Relaxed structures: P-3m1 Ge2Sb2Te5(0001) on R-3m Al4C3(0001)

4 cells of Ge2Sb2Te5(0001) on 7 of Al4C3(0001), with [1-210] along [41-50]; the film is strained by +3.8% and +3.8% in the plane and −3.7% along its normal. The learned potential PET-MAD placed the film on the substrate, for up to three pairs of terminations. DFT then relaxed up to 6 Å on each side of the interface, with the rest of the substrate held and the rest of the film rigid, and the same atoms of each slab alone.

The interface (84 Al, 63 C, 16 Ge, 16 Sb and 40 Te atoms), relaxed in r2SCAN+rVV10:
219
Lattice="-1.6652 8.6527 0 -6.6608 -5.7685 0 0 0 71.68" pbc="T T F"
Al -6.663 -3.85 7.584
Al -4.997 -0.966 7.584
Al -1.667 -0.966 7.584
Al -6.662 1.918 7.584
Al -3.332 1.918 7.584
Al -4.997 4.802 7.584
Al -1.667 4.802 7.584
C -4.997 -2.89 7.821
C -6.663 -0.005 7.821
C -3.332 -0.005 7.821
C -4.997 2.879 7.821
C -1.667 2.879 7.821
C -3.332 5.763 7.821
C -1.667 8.647 7.821
Al -4.994 -2.888 9.762
Al -6.659 -0.004 9.762
Al -3.329 -0.004 9.762
Al -8.324 2.881 9.762
Al -4.994 2.881 9.762
Al -1.663 2.881 9.762
Al -3.329 5.765 9.762
C -6.661 -3.849 10.769
C -4.996 -0.965 10.769
C -1.665 -0.965 10.769
C -6.661 1.919 10.769
C -3.33 1.919 10.769
C -4.996 4.804 10.769
C -1.665 4.804 10.769
Al -6.66 -1.928 11.751
Al -3.329 -1.928 11.751
Al -4.994 0.957 11.751
Al -1.664 0.957 11.751
Al -6.66 3.841 11.751
Al -3.329 3.841 11.751
Al -1.664 6.725 11.751
C -6.661 -1.923 13.66
C -3.33 -1.923 13.66
C -4.996 0.961 13.66
C -1.665 0.961 13.66
C -6.661 3.846 13.66
C -3.33 3.846 13.66
C -1.665 6.73 13.66
Al -6.661 -3.846 13.997
Al -4.996 -0.961 13.997
Al -1.665 -0.961 13.997
Al -6.661 1.923 13.997
Al -3.33 1.923 13.997
Al -4.996 4.807 13.997
Al -1.665 4.807 13.997
Al -6.661 -1.923 15.816
Al -3.33 -1.923 15.816
Al -4.996 0.961 15.816
Al -1.665 0.961 15.816
Al -6.661 3.846 15.816
Al -3.33 3.846 15.816
Al -1.665 6.73 15.816
C -6.661 -3.846 16.153
C -4.996 -0.961 16.153
C -1.665 -0.961 16.153
C -6.661 1.923 16.153
C -3.33 1.923 16.153
C -4.996 4.807 16.153
C -1.665 4.807 16.153
Al -6.661 -3.846 18.065
Al -4.996 -0.961 18.065
Al -1.665 -0.961 18.065
Al -6.661 1.923 18.065
Al -3.33 1.923 18.065
Al -4.996 4.807 18.065
Al -1.665 4.807 18.065
C -6.661 -1.923 19.056
C -3.33 -1.923 19.056
C -4.996 0.961 19.056
C -1.665 0.961 19.056
C -6.661 3.846 19.056
C -3.33 3.846 19.056
C -1.665 6.73 19.056
Al -4.996 -2.884 20.047
Al -6.661 0 20.047
Al -3.33 0 20.047
Al 0 0 20.047
Al -4.996 2.884 20.047
Al -1.665 2.884 20.047
Al -3.33 5.768 20.047
C -4.996 -2.884 21.959
C -6.661 0 21.959
C -3.33 0 21.959
C 0 0 21.959
C -4.996 2.884 21.959
C -1.665 2.884 21.959
C -3.33 5.768 21.959
Al -6.661 -1.923 22.297
Al -3.33 -1.923 22.297
Al -4.996 0.961 22.297
Al -1.665 0.961 22.297
Al -6.661 3.846 22.297
Al -3.33 3.846 22.297
Al -1.665 6.73 22.297
Al -4.996 -2.884 24.115
Al -6.661 0 24.115
Al -3.33 0 24.115
Al 0 0 24.115
Al -4.996 2.884 24.115
Al -1.665 2.884 24.115
Al -3.33 5.768 24.115
C -6.661 -1.923 24.452
C -3.33 -1.923 24.452
C -4.996 0.961 24.452
C -1.665 0.961 24.452
C -6.661 3.846 24.452
C -3.33 3.846 24.452
C -1.665 6.73 24.452
Al -6.659 -1.926 26.365
Al -3.33 -1.922 26.368
Al -5.001 0.961 26.366
Al -1.666 0.961 26.364
Al -6.657 3.84 26.366
Al -3.328 3.849 26.364
Al -1.661 6.734 26.365
C -1.663 2.885 27.344
C -4.993 -2.885 27.354
C -6.66 0.002 27.353
C -3.331 -0.002 27.351
C -8.322 2.883 27.352
C -4.997 2.883 27.352
C -3.329 5.77 27.352
Al -6.657 -3.851 28.347
Al -3.334 1.922 28.34
Al -1.66 4.815 28.348
Al -5.002 -0.957 28.361
Al -1.653 -0.957 28.357
Al -6.662 1.921 28.38
Al -4.995 4.798 28.359
C -6.66 -3.837 30.279
C -4.995 -0.958 30.299
C -1.657 -0.961 30.292
C -6.66 1.922 30.32
C -3.323 1.917 30.267
C -4.996 4.8 30.297
C -1.67 4.808 30.28
Al -4.995 -2.881 30.533
Al -3.324 0.001 30.52
Al -1.668 2.888 30.501
Al -3.334 5.77 30.529
Al -6.659 -5.76 30.596
Al -6.664 -0.001 30.599
Al -4.987 2.877 30.573
Te -6.699 -4.876 33.617
Te -3.393 -1.905 33.64
Te -7.468 -0.406 33.635
Te -4.278 2.461 33.68
Sb -5.944 -2.202 35.327
Sb -2.6 0.582 35.259
Sb -6.83 1.995 35.296
Sb -3.569 4.916 35.353
Te -5.042 -0.008 37.23
Te -1.699 2.909 37.224
Te -5.848 4.377 37.248
Te -2.58 7.248 37.251
Ge -3.589 -1.763 38.888
Ge -0.258 1.121 38.888
Ge -4.421 2.563 38.888
Ge -1.091 5.447 38.888
Te -5.86 -2.358 40.567
Te -2.53 0.527 40.567
Te -6.693 1.969 40.567
Te -3.362 4.853 40.567
Ge -5.251 0.169 42.256
Ge -1.921 3.054 42.256
Ge -6.084 4.496 42.256
Ge -2.753 7.38 42.256
Te -6.717 -4.748 43.88
Te -3.387 -1.863 43.88
Te -7.55 -0.421 43.88
Te -4.22 2.463 43.88
Sb -6.014 -2.261 45.829
Sb -2.684 0.624 45.829
Sb -6.847 2.066 45.829
Sb -3.516 4.95 45.829
Te -5.069 0.073 47.457
Te -1.739 2.957 47.457
Te -5.902 4.399 47.457
Te -2.572 7.283 47.457
Te -6.735 -4.739 50.372
Te -3.405 -1.855 50.372
Te -7.568 -0.413 50.372
Te -4.237 2.471 50.372
Sb -6.025 -2.286 52
Sb -2.694 0.598 52
Sb -6.857 2.041 52
Sb -3.527 4.925 52
Te -5.055 0.061 53.949
Te -1.724 2.945 53.949
Te -5.888 4.388 53.949
Te -2.557 7.272 53.949
Ge -3.589 -1.763 55.577
Ge -0.258 1.121 55.577
Ge -4.421 2.563 55.577
Ge -1.091 5.447 55.577
Te -5.86 -2.358 57.257
Te -2.53 0.527 57.257
Te -6.693 1.969 57.257
Te -3.362 4.853 57.257
Ge -5.251 0.169 58.945
Ge -1.921 3.054 58.945
Ge -6.084 4.496 58.945
Ge -2.753 7.38 58.945
Te -6.689 -4.761 60.602
Te -3.359 -1.877 60.602
Te -7.522 -0.435 60.602
Te -4.191 2.449 60.602
Sb -5.985 -2.271 62.552
Sb -2.655 0.613 62.552
Sb -6.818 2.055 62.552
Sb -3.487 4.94 62.552
Te -5.027 0.052 64.187
Te -1.696 2.937 64.187
Te -5.859 4.379 64.187
Te -2.529 7.263 64.187

The strained slab of P-3m1 Ge2Sb2Te5(0001) alone (16 Ge, 16 Sb and 40 Te atoms), relaxed in r2SCAN+rVV10:
72
Lattice="-1.6652 8.6527 0 -6.6608 -5.7685 0 0 0 44.8" pbc="T T F"
Te -6.683 -4.786 7.132
Te -3.355 -1.901 7.126
Te -7.518 -0.458 7.127
Te -4.185 2.427 7.129
Sb -5.98 -2.321 8.764
Sb -2.648 0.561 8.764
Sb -6.812 2.004 8.765
Sb -3.482 4.89 8.764
Te -5.012 0.026 10.713
Te -1.683 2.909 10.71
Te -5.845 4.353 10.711
Te -2.515 7.236 10.713
Ge -3.579 -1.782 12.375
Ge -0.249 1.102 12.375
Ge -4.412 2.544 12.375
Ge -1.081 5.429 12.375
Te -5.851 -2.376 14.054
Te -2.52 0.508 14.054
Te -6.683 1.95 14.054
Te -3.353 4.835 14.054
Ge -5.242 0.151 15.743
Ge -1.911 3.035 15.743
Ge -6.074 4.477 15.743
Ge -2.744 7.362 15.743
Te -6.708 -4.766 17.367
Te -3.377 -1.882 17.367
Te -7.541 -0.44 17.367
Te -4.21 2.445 17.367
Sb -6.005 -2.279 19.316
Sb -2.674 0.605 19.316
Sb -6.837 2.047 19.316
Sb -3.507 4.931 19.316
Te -5.06 0.054 20.945
Te -1.73 2.939 20.945
Te -5.893 4.381 20.945
Te -2.562 7.265 20.945
Te -6.726 -4.757 23.859
Te -3.395 -1.873 23.859
Te -7.558 -0.431 23.859
Te -4.228 2.453 23.859
Sb -6.015 -2.304 25.487
Sb -2.685 0.58 25.487
Sb -6.848 2.022 25.487
Sb -3.517 4.907 25.487
Te -5.045 0.043 27.436
Te -1.715 2.927 27.436
Te -5.878 4.369 27.436
Te -2.548 7.253 27.436
Ge -3.579 -1.782 29.064
Ge -0.249 1.102 29.064
Ge -4.412 2.544 29.064
Ge -1.081 5.429 29.064
Te -5.851 -2.376 30.744
Te -2.52 0.508 30.744
Te -6.683 1.95 30.744
Te -3.353 4.835 30.744
Ge -5.242 0.151 32.432
Ge -1.911 3.035 32.432
Ge -6.074 4.477 32.432
Ge -2.744 7.362 32.432
Te -6.679 -4.779 34.089
Te -3.349 -1.895 34.089
Te -7.512 -0.453 34.089
Te -4.182 2.431 34.089
Sb -5.976 -2.289 36.039
Sb -2.645 0.595 36.039
Sb -6.808 2.037 36.039
Sb -3.478 4.921 36.039
Te -5.017 0.034 37.674
Te -1.687 2.918 37.674
Te -5.85 4.36 37.674
Te -2.519 7.244 37.674
